Relaxed structures from a DFT study of these cases:
- MoCl5 adsorbed on a full inhibitor layer of 1,3-diisopropylimidazol-2-ylidene (bound by IiPr → IiPr*; 0.9 per nm²) on amorphous Al2O3 with 7.2 OH per nm²
- the reaction O-H* + MoCl5 → O-MoCl4* + HCl at a full inhibitor layer of 1,3-diisopropylimidazol-2-ylidene (bound by IiPr → IiPr*; 0.9 per nm²) on amorphous Al2O3 with 7.2 OH per nm²
- the reaction MoCl5 → MoCl4* + Cl* at a full inhibitor layer of 1,3-diisopropylimidazol-2-ylidene (bound by IiPr → IiPr*; 0.9 per nm²) on amorphous Al2O3 with 7.2 OH per nm²

They can include metastable forms and reference structures, such as a clean host or a free molecule. Learned potentials proposed many of the starting structures, and made any amorphous part.

A slab (Al36C9Cl5H30MoN2O61, net moment 1 μB), relaxed in r2SCAN+rVV10 with the first 52 atoms held:
144
Lattice="10.3634 0 0 -0.0736 10.699 0 0 0 27.5" pbc="T T F"
H 0.559 4.656 6
H 9.607 0.713 6.199
H 5.632 10.403 6.731
O 0.467 5.129 6.829
O 9.748 10.666 6.761
H 9.216 6.821 7.071
O 5.081 10.394 7.52
H 5.85 3.325 7.611
H 1.074 0.032 7.696
O 8.667 6.339 7.703
O 9.895 2.857 7.856
O 7.309 9.059 7.923
O 7.394 1.112 8.008
O 5.21 2.731 8.013
O 2.407 3.369 8.13
Al 9.449 4.684 8.081
Al 1.776 5.05 8.104
O 2.843 6.349 8.106
Al 8.641 10.293 8.097
O 1.708 0.529 8.281
Al 1.059 2.227 8.485
Al 5.694 1.061 8.626
O 7.882 4.029 8.639
O 9.609 8.793 8.656
Al 8.473 2.212 8.85
Al 5.698 9.097 8.78
Al 8.071 7.672 8.858
O 3.776 9.044 9.201
Al 3.864 3.176 9.336
O 0.419 4.942 9.326
O 9.387 0.712 9.424
Al 3.141 7.388 9.432
O 4.031 1.361 9.509
O 6.329 7.542 9.528
Al 2.936 10.63 9.5
O 5.972 10.427 9.972
Al 6.879 4.149 10.114
O 0.801 2.328 10.245
O 5.134 4.168 10.174
Al 10.305 8.272 10.16
O 1.593 7.613 10.329
O 9.011 7.104 10.36
O 7.605 2.534 10.503
O 2.728 4.054 10.619
Al 0.226 0.58 10.739
O 4.096 6.629 10.674
Al 0.954 4.024 10.781
O 1.936 10.629 10.955
O 7.274 5.504 11.122
Al 5.875 6.843 11.183
O 9.971 9.604 11.252
Al 4.009 4.947 11.604
Al 5.918 10.109 11.642
Al 8.89 5.926 11.699
O 10.037 4.529 11.939
Al 8.04 1.834 12.09
Al 1.99 7.265 12.068
O 9.75 1.31 12.226
O 6.391 8.439 12.224
O 4.409 10.532 12.478
O 6.879 0.59 12.583
O 2.474 5.652 12.566
O 5.238 5.976 12.614
O 4.549 3.561 12.742
O 0.308 7.458 12.695
Al 2.57 10.41 12.69
Al 10.097 9.135 12.904
O 2.766 8.531 13.022
O 7.717 3.147 13.22
O 2.303 1.445 13.325
O 8.616 5.989 13.469
O 0.899 10.221 13.546
Al 0.402 1.206 13.73
Al 3.502 2.61 13.805
Al 6.047 3.348 13.768
Al 9.48 4.383 13.832
Al 7.077 8.427 13.926
Al 5.401 0.247 13.993
O 8.829 8.64 13.995
Al 2.215 5.356 14.298
Al 5.159 6.128 14.307
O 0.207 2.928 14.361
Al 9.899 6.999 14.429
O 5.085 1.908 14.465
O 0.497 5.484 14.546
H 1.108 3.286 14.668
O 2.639 3.757 14.774
Al 2.86 8.328 14.836
O 3.804 9.988 14.848
O 6.624 9.971 14.779
O 5.995 4.683 14.922
O 3.498 6.57 14.861
O 6.431 7.15 14.943
O 9.43 0.901 14.975
O 1.072 8.005 15.24
O 8.589 4.153 15.465
Al 7.454 5.566 15.729
H 3.628 10.415 15.7
Al 8.053 10.623 15.661
Al 9.178 2.519 15.9
O 8.863 6.795 15.972
H 0.915 8.071 16.193
H 8.607 7.676 16.334
O 7.625 1.53 16.393
H 4.435 4.674 16.383
O 3.316 8.309 16.75
O 8.472 9.4 16.828
H 5.166 2.423 16.881
H 3.407 2.463 16.881
H 3.774 7.469 16.899
Cl 1.926 0.147 17.066
H 7.063 1.681 17.154
O 10.152 2.678 17.315
H 2.186 4.514 17.332
C 4.296 2.816 17.401
C 4.307 4.328 17.398
H 9.193 9.574 17.439
H 0.253 1.925 17.681
C 6.679 5.335 17.708
Cl 5.143 10.41 17.9
C 3.002 4.869 17.965
H 2.966 5.957 18.006
H 9.051 6.417 18.04
N 5.496 4.792 18.153
H 4.269 2.424 18.421
Mo 3.135 9.407 18.445
Cl 1.135 8.237 18.775
N 7.404 5.481 18.854
H 2.805 4.497 18.973
C 8.697 6.17 19.038
H 9.842 4.337 19.086
H 7.736 8.096 19.286
C 5.523 4.592 19.51
Cl 4.261 7.736 19.563
C 9.702 5.235 19.693
H 0.297 5.749 19.775
C 8.42 7.443 19.833
H 4.692 4.171 20.045
C 6.72 5.027 19.952
H 9.344 7.983 20.022
Cl 2.932 0.045 20.265
H 9.395 4.949 20.701
H 7.972 7.209 20.801
H 7.127 5.065 20.944

A slab (Al36C9Cl5H30MoN2O61, net moment 1 μB), relaxed in r2SCAN+rVV10 with the first 52 atoms held:
144
Lattice="10.3634 0 0 -0.0736 10.699 0 0 0 27.5" pbc="T T F"
H 0.559 4.656 6
H 9.607 0.713 6.199
H 5.632 10.403 6.731
O 0.467 5.129 6.829
O 9.748 10.666 6.761
H 9.216 6.821 7.071
O 5.081 10.394 7.52
H 5.85 3.325 7.611
H 1.074 0.032 7.696
O 8.667 6.339 7.703
O 9.895 2.857 7.856
O 7.309 9.059 7.923
O 7.394 1.112 8.008
O 5.21 2.731 8.013
O 2.407 3.369 8.13
Al 9.449 4.684 8.081
Al 1.776 5.05 8.104
O 2.843 6.349 8.106
Al 8.641 10.293 8.097
O 1.708 0.529 8.281
Al 1.059 2.227 8.485
Al 5.694 1.061 8.626
O 7.882 4.029 8.639
O 9.609 8.793 8.656
Al 8.473 2.212 8.85
Al 5.698 9.097 8.78
Al 8.071 7.672 8.858
O 3.776 9.044 9.201
Al 3.864 3.176 9.336
O 0.419 4.942 9.326
O 9.387 0.712 9.424
Al 3.141 7.388 9.432
O 4.031 1.361 9.509
O 6.329 7.542 9.528
Al 2.936 10.63 9.5
O 5.972 10.427 9.972
Al 6.879 4.149 10.114
O 0.801 2.328 10.245
O 5.134 4.168 10.174
Al 10.305 8.272 10.16
O 1.593 7.613 10.329
O 9.011 7.104 10.36
O 7.605 2.534 10.503
O 2.728 4.054 10.619
Al 0.226 0.58 10.739
O 4.096 6.629 10.674
Al 0.954 4.024 10.781
O 1.936 10.629 10.955
O 7.274 5.504 11.122
Al 5.875 6.843 11.183
O 9.971 9.604 11.252
Al 4.009 4.947 11.604
Al 5.898 10.108 11.645
Al 8.889 5.931 11.705
O 10.045 4.534 11.939
Al 8.036 1.824 12.087
Al 1.997 7.271 12.073
O 9.751 1.31 12.225
O 6.384 8.445 12.232
O 4.394 10.538 12.511
O 6.869 0.584 12.576
O 2.49 5.66 12.571
O 5.232 5.983 12.619
O 4.55 3.549 12.743
O 0.307 7.447 12.675
Al 2.555 10.413 12.666
Al 10.102 9.126 12.9
O 2.756 8.548 13.041
O 7.709 3.132 13.207
O 2.323 1.426 13.344
O 8.627 5.974 13.482
O 0.895 10.224 13.532
Al 0.407 1.205 13.731
Al 3.519 2.594 13.823
Al 6.052 3.339 13.759
Al 9.538 4.384 13.817
Al 7.088 8.445 13.934
Al 5.424 0.236 14.009
O 8.84 8.62 13.982
O 0.25 2.927 14.338
Al 2.242 5.355 14.302
Al 5.17 6.144 14.317
Al 9.916 7.003 14.426
O 5.097 1.899 14.49
O 0.526 5.493 14.537
H 1.155 3.276 14.654
O 2.661 3.758 14.779
O 6.678 9.996 14.786
O 6.027 4.694 14.889
O 3.505 6.574 14.889
O 6.458 7.152 14.944
Al 2.873 8.317 14.86
O 4.045 9.783 14.944
O 9.444 0.913 14.984
O 1.057 8.019 15.207
O 8.641 4.146 15.422
Al 7.511 5.563 15.655
Al 8.068 10.651 15.693
Al 9.197 2.525 15.895
H 4.275 9.906 15.879
O 8.891 6.795 15.971
H 0.837 8.233 16.125
H 8.624 7.665 16.347
O 7.637 1.563 16.399
H 4.642 4.405 16.359
Cl 1.89 0.252 16.753
O 8.465 9.405 16.832
O 3.103 8.34 16.853
H 7.017 1.767 17.102
H 4.273 2.099 17.077
H 2.792 3.048 17.143
H 3.29 7.431 17.134
O 10.183 2.673 17.305
C 4.535 4.211 17.418
H 9.164 9.54 17.477
H 0.279 1.901 17.639
C 3.777 2.92 17.591
C 6.947 4.974 17.617
H 2.829 5.496 17.646
H 9.334 6.057 17.94
N 5.912 4.142 17.959
H 4.418 6.278 17.991
Cl 4.966 10.422 18.023
C 3.821 5.369 18.091
Mo 2.793 9.62 18.4
H 3.631 2.653 18.64
N 7.85 4.797 18.62
Cl 0.715 8.548 18.638
C 8.979 5.71 18.909
C 6.192 3.461 19.123
H 0.041 4.102 19.081
H 7.699 7.454 19.116
H 3.684 5.186 19.159
C 7.414 3.873 19.534
H 5.509 2.756 19.561
C 10.111 4.998 19.629
H 0.597 5.681 19.68
C 8.398 6.869 19.717
Cl 3.665 8.076 19.872
Cl 2.432 0.474 20
H 9.191 7.526 20.068
H 7.999 3.583 20.387
H 7.868 6.484 20.592
H 9.846 4.74 20.658

A slab (Al36C9Cl5H30MoN2O61, net moment 1 μB), relaxed in r2SCAN+rVV10 with the first 52 atoms held:
144
Lattice="10.3634 0 0 -0.0736 10.699 0 0 0 27.5" pbc="T T F"
H 0.559 4.656 6
H 9.607 0.713 6.199
H 5.632 10.403 6.731
O 0.467 5.129 6.829
O 9.748 10.666 6.761
H 9.216 6.821 7.071
O 5.081 10.394 7.52
H 5.85 3.325 7.611
H 1.074 0.032 7.696
O 8.667 6.339 7.703
O 9.895 2.857 7.856
O 7.309 9.059 7.923
O 7.394 1.112 8.008
O 5.21 2.731 8.013
O 2.407 3.369 8.13
Al 9.449 4.684 8.081
Al 1.776 5.05 8.104
O 2.843 6.349 8.106
Al 8.641 10.293 8.097
O 1.708 0.529 8.281
Al 1.059 2.227 8.485
Al 5.694 1.061 8.626
O 7.882 4.029 8.639
O 9.609 8.793 8.656
Al 8.473 2.212 8.85
Al 5.698 9.097 8.78
Al 8.071 7.672 8.858
O 3.776 9.044 9.201
Al 3.864 3.176 9.336
O 0.419 4.942 9.326
O 9.387 0.712 9.424
Al 3.141 7.388 9.432
O 4.031 1.361 9.509
O 6.329 7.542 9.528
Al 2.936 10.63 9.5
O 5.972 10.427 9.972
Al 6.879 4.149 10.114
O 0.801 2.328 10.245
O 5.134 4.168 10.174
Al 10.305 8.272 10.16
O 1.593 7.613 10.329
O 9.011 7.104 10.36
O 7.605 2.534 10.503
O 2.728 4.054 10.619
Al 0.226 0.58 10.739
O 4.096 6.629 10.674
Al 0.954 4.024 10.781
O 1.936 10.629 10.955
O 7.274 5.504 11.122
Al 5.875 6.843 11.183
O 9.971 9.604 11.252
Al 4.009 4.947 11.604
Al 5.906 10.109 11.642
Al 8.892 5.925 11.7
O 10.038 4.526 11.937
Al 8.04 1.831 12.09
Al 1.994 7.269 12.071
O 9.751 1.309 12.228
O 6.387 8.445 12.231
O 4.4 10.54 12.494
O 6.875 0.588 12.577
O 2.48 5.657 12.567
O 5.239 5.976 12.614
O 4.551 3.558 12.745
O 0.31 7.451 12.685
Al 2.56 10.414 12.671
Al 10.101 9.127 12.903
O 2.761 8.545 13.029
O 7.721 3.144 13.22
O 2.314 1.432 13.339
O 8.62 5.981 13.47
O 0.897 10.221 13.54
Al 0.405 1.205 13.736
Al 3.514 2.598 13.815
Al 6.052 3.348 13.769
Al 9.484 4.378 13.833
Al 7.086 8.437 13.934
Al 5.427 0.239 13.997
O 8.839 8.623 13.992
Al 2.221 5.352 14.299
Al 5.168 6.133 14.309
O 0.217 2.929 14.358
Al 9.903 6.993 14.427
O 5.102 1.902 14.467
O 0.502 5.48 14.542
H 1.123 3.285 14.659
O 2.642 3.751 14.77
Al 2.879 8.314 14.841
O 6.674 9.991 14.787
O 6.004 4.686 14.921
O 3.505 6.563 14.865
O 6.438 7.155 14.944
O 3.985 9.852 14.905
O 9.446 0.907 14.991
O 1.077 7.999 15.224
O 8.595 4.149 15.47
Al 7.459 5.563 15.736
Al 8.082 10.628 15.693
H 4.137 10.043 15.843
Al 9.198 2.525 15.916
O 8.87 6.787 15.976
H 0.909 8.083 16.173
H 8.617 7.67 16.335
O 7.659 1.528 16.439
H 4.434 4.649 16.367
O 3.246 8.295 16.788
O 8.502 9.39 16.839
H 3.448 2.417 16.875
H 5.206 2.414 16.898
Cl 1.911 0.141 16.957
H 3.723 7.474 16.974
H 7.107 1.674 17.208
O 10.188 2.699 17.319
H 2.179 4.455 17.3
C 4.321 2.796 17.402
C 4.303 4.309 17.383
H 9.232 9.54 17.447
H 0.281 1.943 17.69
C 6.662 5.349 17.711
C 2.983 4.831 17.934
Cl 5.1 10.364 17.93
H 2.928 5.918 17.964
N 5.476 4.802 18.146
H 9.004 6.49 18.074
H 4.29 2.416 18.426
Mo 3.006 9.452 18.44
Cl 0.971 8.343 18.742
H 2.785 4.466 18.945
N 7.368 5.516 18.866
H 9.822 4.401 19.082
C 8.65 6.219 19.066
H 7.67 8.13 19.347
C 5.486 4.617 19.506
Cl 4.045 7.754 19.618
C 9.667 5.284 19.706
H 0.254 5.81 19.804
C 8.354 7.472 19.886
H 4.651 4.195 20.034
C 6.672 5.067 19.959
H 9.272 8.017 20.094
Cl 2.833 0.158 20.201
H 9.356 4.972 20.706
H 7.903 7.215 20.845
H 7.065 5.118 20.957

A slab (Al36C9H30N2O61), relaxed in r2SCAN+rVV10 with the first 52 atoms held:
138
Lattice="10.3634 0 0 -0.0736 10.699 0 0 0 27.5" pbc="T T F"
H 0.559 4.656 6
H 9.607 0.713 6.199
H 5.632 10.403 6.731
O 0.467 5.129 6.829
O 9.748 10.666 6.761
H 9.216 6.821 7.071
O 5.081 10.394 7.52
H 5.85 3.325 7.611
H 1.074 0.032 7.696
O 8.667 6.339 7.703
O 9.895 2.857 7.856
O 7.309 9.059 7.923
O 7.394 1.112 8.008
O 5.21 2.731 8.013
O 2.407 3.369 8.13
Al 9.449 4.684 8.081
Al 1.776 5.05 8.104
O 2.843 6.349 8.106
Al 8.641 10.293 8.097
O 1.708 0.529 8.281
Al 1.059 2.227 8.485
Al 5.694 1.061 8.626
O 7.882 4.029 8.639
O 9.609 8.793 8.656
Al 8.473 2.212 8.85
Al 5.698 9.097 8.78
Al 8.071 7.672 8.858
O 3.776 9.044 9.201
Al 3.864 3.176 9.336
O 0.419 4.942 9.326
O 9.387 0.712 9.424
Al 3.141 7.388 9.432
O 4.031 1.361 9.509
O 6.329 7.542 9.528
Al 2.936 10.63 9.5
O 5.972 10.427 9.972
Al 6.879 4.149 10.114
O 0.801 2.328 10.245
O 5.134 4.168 10.174
Al 10.305 8.272 10.16
O 1.593 7.613 10.329
O 9.011 7.104 10.36
O 7.605 2.534 10.503
O 2.728 4.054 10.619
Al 0.226 0.58 10.739
O 4.096 6.629 10.674
Al 0.954 4.024 10.781
O 1.936 10.629 10.955
O 7.274 5.504 11.122
Al 5.875 6.843 11.183
O 9.971 9.604 11.252
Al 4.009 4.947 11.604
Al 5.903 10.12 11.647
Al 8.89 5.934 11.703
O 10.037 4.529 11.941
Al 8.028 1.829 12.089
Al 1.988 7.268 12.076
O 9.747 1.326 12.203
O 6.369 8.44 12.217
O 4.394 10.534 12.493
O 6.878 0.584 12.587
O 2.47 5.647 12.562
O 5.242 5.969 12.619
O 0.278 7.438 12.659
Al 2.558 10.393 12.69
O 4.535 3.565 12.765
Al 10.087 9.128 12.9
O 2.745 8.528 13.052
O 7.701 3.139 13.221
O 2.3 1.441 13.323
O 8.608 5.966 13.485
O 0.886 10.222 13.532
Al 0.398 1.202 13.693
Al 3.496 2.6 13.821
Al 6.04 3.345 13.785
Al 9.516 4.374 13.809
Al 7.054 8.433 13.909
Al 5.348 0.233 14.032
O 8.8 8.645 13.966
Al 2.231 5.352 14.298
Al 5.152 6.122 14.317
O 0.227 2.909 14.356
Al 9.914 6.996 14.403
O 5.077 1.912 14.498
O 0.508 5.47 14.534
H 1.149 3.272 14.637
O 2.612 3.738 14.798
O 6.596 9.962 14.787
O 9.386 0.891 14.883
O 3.495 6.549 14.866
O 6.447 7.138 14.932
Al 2.823 8.312 14.909
O 3.842 10.003 14.882
O 6.004 4.681 14.95
O 0.983 8 15.152
O 8.635 4.14 15.438
Al 7.522 5.579 15.631
Al 8.038 10.626 15.608
Al 9.186 2.484 15.827
H 3.73 10.168 15.831
O 8.902 6.811 15.939
H 0.9 8.081 16.111
O 7.628 1.546 16.349
H 8.641 7.68 16.308
H 4.654 5.433 16.729
O 2.891 8.536 16.702
O 8.48 9.463 16.829
H 5.109 3.04 16.921
H 7.03 1.745 17.068
H 3.388 3.325 17.064
H 3.686 8.229 17.138
H 0.689 2.72 17.236
O 10.158 2.381 17.258
H 9.195 9.752 17.401
H 9.701 5.356 17.529
C 4.345 3.487 17.558
C 4.592 4.979 17.711
C 7.086 5.388 17.694
H 2.593 5.708 17.858
N 5.903 5.202 18.342
H 9.23 7.706 18.362
H 4.34 2.994 18.535
C 3.483 5.668 18.488
C 9.474 5.563 18.572
N 8.009 5.384 18.699
H 0.529 7.186 18.677
H 3.746 6.693 18.752
C 9.844 7 18.918
H 0.901 4.609 19.231
H 9.862 3.549 19.275
H 3.229 5.127 19.402
C 10.2 4.566 19.464
C 6.084 5.09 19.7
C 7.411 5.214 19.924
H 9.703 7.187 19.986
H 5.268 4.937 20.383
H 10.094 4.816 20.522
H 7.968 5.189 20.842

A slab (Al36C9H30N2O61), relaxed in r2SCAN+rVV10 with the first 52 atoms held:
138
Lattice="10.3634 0 0 -0.0736 10.699 0 0 0 27.5" pbc="T T F"
H 0.559 4.656 6
H 9.607 0.713 6.199
H 5.632 10.403 6.731
O 0.467 5.129 6.829
O 9.748 10.666 6.761
H 9.216 6.821 7.071
O 5.081 10.394 7.52
H 5.85 3.325 7.611
H 1.074 0.032 7.696
O 8.667 6.339 7.703
O 9.895 2.857 7.856
O 7.309 9.059 7.923
O 7.394 1.112 8.008
O 5.21 2.731 8.013
O 2.407 3.369 8.13
Al 9.449 4.684 8.081
Al 1.776 5.05 8.104
O 2.843 6.349 8.106
Al 8.641 10.293 8.097
O 1.708 0.529 8.281
Al 1.059 2.227 8.485
Al 5.694 1.061 8.626
O 7.882 4.029 8.639
O 9.609 8.793 8.656
Al 8.473 2.212 8.85
Al 5.698 9.097 8.78
Al 8.071 7.672 8.858
O 3.776 9.044 9.201
Al 3.864 3.176 9.336
O 0.419 4.942 9.326
O 9.387 0.712 9.424
Al 3.141 7.388 9.432
O 4.031 1.361 9.509
O 6.329 7.542 9.528
Al 2.936 10.63 9.5
O 5.972 10.427 9.972
Al 6.879 4.149 10.114
O 0.801 2.328 10.245
O 5.134 4.168 10.174
Al 10.305 8.272 10.16
O 1.593 7.613 10.329
O 9.011 7.104 10.36
O 7.605 2.534 10.503
O 2.728 4.054 10.619
Al 0.226 0.58 10.739
O 4.096 6.629 10.674
Al 0.954 4.024 10.781
O 1.936 10.629 10.955
O 7.274 5.504 11.122
Al 5.875 6.843 11.183
O 9.971 9.604 11.252
Al 4.009 4.947 11.604
Al 5.909 10.121 11.648
Al 8.889 5.935 11.702
O 10.034 4.529 11.937
Al 8.034 1.831 12.087
Al 1.986 7.266 12.075
O 9.749 1.318 12.214
O 6.372 8.439 12.214
O 4.398 10.534 12.495
O 6.887 0.587 12.582
O 2.472 5.648 12.563
O 5.242 5.969 12.621
O 0.276 7.439 12.658
Al 2.562 10.391 12.685
O 4.545 3.558 12.759
Al 10.089 9.127 12.9
O 2.749 8.527 13.048
O 7.712 3.139 13.225
O 2.309 1.434 13.329
O 8.605 5.969 13.482
O 0.895 10.216 13.527
Al 0.415 1.199 13.699
Al 3.502 2.602 13.822
Al 6.046 3.344 13.781
Al 9.513 4.375 13.806
Al 7.054 8.426 13.907
Al 5.343 0.229 14.036
O 8.8 8.652 13.971
O 0.222 2.913 14.336
Al 2.228 5.35 14.299
Al 5.15 6.118 14.32
Al 9.912 6.994 14.404
O 5.085 1.911 14.503
O 0.505 5.471 14.526
H 1.131 3.273 14.65
O 2.621 3.742 14.79
O 6.599 9.96 14.773
O 9.455 0.868 14.947
O 3.493 6.552 14.87
O 6.445 7.135 14.932
Al 2.823 8.312 14.902
O 3.853 9.992 14.888
O 6.004 4.676 14.952
O 0.982 7.999 15.147
O 8.639 4.144 15.445
Al 7.519 5.576 15.64
Al 8.041 10.622 15.593
Al 9.196 2.493 15.825
H 3.772 10.108 15.849
O 8.897 6.81 15.94
H 0.906 8.081 16.107
O 7.612 1.552 16.282
H 8.627 7.678 16.304
H 4.636 5.436 16.74
O 2.893 8.56 16.699
H 6.855 1.829 16.798
O 8.431 9.453 16.828
H 5.006 3.04 16.921
H 3.296 3.365 17.143
O 10.202 2.518 17.237
H 3.61 8.115 17.15
H 0.448 1.793 17.372
H 9.701 5.289 17.539
H 9.079 9.727 17.479
C 4.281 3.506 17.59
C 4.571 4.992 17.728
C 7.076 5.376 17.7
H 2.583 5.745 17.894
N 5.892 5.192 18.349
H 9.254 7.664 18.327
C 3.482 5.709 18.51
H 4.309 3.018 18.568
C 9.469 5.522 18.577
N 8.001 5.36 18.703
H 0.544 7.127 18.663
H 3.765 6.733 18.76
C 9.855 6.96 18.9
H 0.875 4.523 19.221
H 9.806 3.527 19.349
H 3.234 5.185 19.436
C 10.184 4.537 19.491
C 6.075 5.074 19.706
C 7.404 5.188 19.928
H 9.711 7.166 19.964
H 5.261 4.92 20.389
H 10.111 4.833 20.541
H 7.963 5.154 20.844

A slab (Al36C9H30N2O61), relaxed in r2SCAN+rVV10 with the first 52 atoms held:
138
Lattice="10.3634 0 0 -0.0736 10.699 0 0 0 27.5" pbc="T T F"
H 0.559 4.656 6
H 9.607 0.713 6.199
H 5.632 10.403 6.731
O 0.467 5.129 6.829
O 9.748 10.666 6.761
H 9.216 6.821 7.071
O 5.081 10.394 7.52
H 5.85 3.325 7.611
H 1.074 0.032 7.696
O 8.667 6.339 7.703
O 9.895 2.857 7.856
O 7.309 9.059 7.923
O 7.394 1.112 8.008
O 5.21 2.731 8.013
O 2.407 3.369 8.13
Al 9.449 4.684 8.081
Al 1.776 5.05 8.104
O 2.843 6.349 8.106
Al 8.641 10.293 8.097
O 1.708 0.529 8.281
Al 1.059 2.227 8.485
Al 5.694 1.061 8.626
O 7.882 4.029 8.639
O 9.609 8.793 8.656
Al 8.473 2.212 8.85
Al 5.698 9.097 8.78
Al 8.071 7.672 8.858
O 3.776 9.044 9.201
Al 3.864 3.176 9.336
O 0.419 4.942 9.326
O 9.387 0.712 9.424
Al 3.141 7.388 9.432
O 4.031 1.361 9.509
O 6.329 7.542 9.528
Al 2.936 10.63 9.5
O 5.972 10.427 9.972
Al 6.879 4.149 10.114
O 0.801 2.328 10.245
O 5.134 4.168 10.174
Al 10.305 8.272 10.16
O 1.593 7.613 10.329
O 9.011 7.104 10.36
O 7.605 2.534 10.503
O 2.728 4.054 10.619
Al 0.226 0.58 10.739
O 4.096 6.629 10.674
Al 0.954 4.024 10.781
O 1.936 10.629 10.955
O 7.274 5.504 11.122
Al 5.875 6.843 11.183
O 9.971 9.604 11.252
Al 4.009 4.947 11.604
Al 5.904 10.121 11.648
Al 8.888 5.933 11.702
O 10.037 4.53 11.94
Al 8.028 1.829 12.09
Al 1.988 7.268 12.076
O 9.747 1.327 12.202
O 6.366 8.44 12.216
O 4.394 10.534 12.495
O 6.88 0.584 12.586
O 2.472 5.648 12.562
O 5.243 5.969 12.621
O 0.278 7.439 12.658
Al 2.558 10.394 12.688
O 4.537 3.565 12.768
Al 10.088 9.128 12.901
O 2.746 8.529 13.052
O 7.699 3.14 13.222
O 2.301 1.441 13.322
O 8.607 5.966 13.484
O 0.888 10.223 13.531
Al 0.399 1.202 13.692
Al 3.496 2.599 13.822
Al 6.04 3.346 13.79
Al 9.519 4.375 13.807
Al 7.053 8.433 13.907
Al 5.344 0.233 14.035
O 8.797 8.648 13.963
Al 2.231 5.353 14.297
Al 5.152 6.121 14.32
O 0.228 2.91 14.351
Al 9.915 6.998 14.399
O 5.076 1.913 14.503
O 0.509 5.471 14.53
H 1.151 3.272 14.634
O 2.608 3.738 14.796
O 6.593 9.96 14.785
O 9.389 0.89 14.883
O 3.494 6.549 14.869
O 6.448 7.137 14.932
Al 2.821 8.313 14.909
O 3.842 10.001 14.887
O 6.005 4.681 14.958
O 0.979 8.005 15.145
O 8.64 4.143 15.434
Al 7.528 5.584 15.628
Al 8.038 10.625 15.601
Al 9.185 2.484 15.82
H 3.731 10.166 15.837
O 8.905 6.816 15.933
H 0.89 8.102 16.102
O 7.626 1.547 16.336
H 8.644 7.686 16.302
O 2.875 8.541 16.702
H 4.709 5.517 16.781
O 8.476 9.461 16.824
H 4.969 3.089 16.948
H 6.995 1.761 17.022
H 3.279 3.516 17.111
H 0.665 2.777 17.239
H 3.65 8.211 17.157
O 10.158 2.378 17.251
H 9.181 9.751 17.407
H 9.755 5.34 17.49
C 4.252 3.594 17.597
C 7.133 5.375 17.7
C 4.628 5.058 17.761
H 2.706 5.97 17.968
H 9.203 7.672 18.343
N 5.964 5.168 18.364
C 9.534 5.539 18.537
H 4.215 3.093 18.569
C 3.604 5.836 18.572
H 0.529 7.218 18.615
N 8.078 5.313 18.682
H 3.975 6.827 18.84
C 9.858 6.989 18.879
H 1.002 4.633 19.149
H 9.986 3.545 19.261
C 10.311 4.572 19.42
H 3.327 5.313 19.49
C 6.172 4.983 19.71
C 7.506 5.082 19.91
H 9.736 7.165 19.952
H 5.37 4.802 20.401
H 10.236 4.838 20.477
H 8.083 5.003 20.812
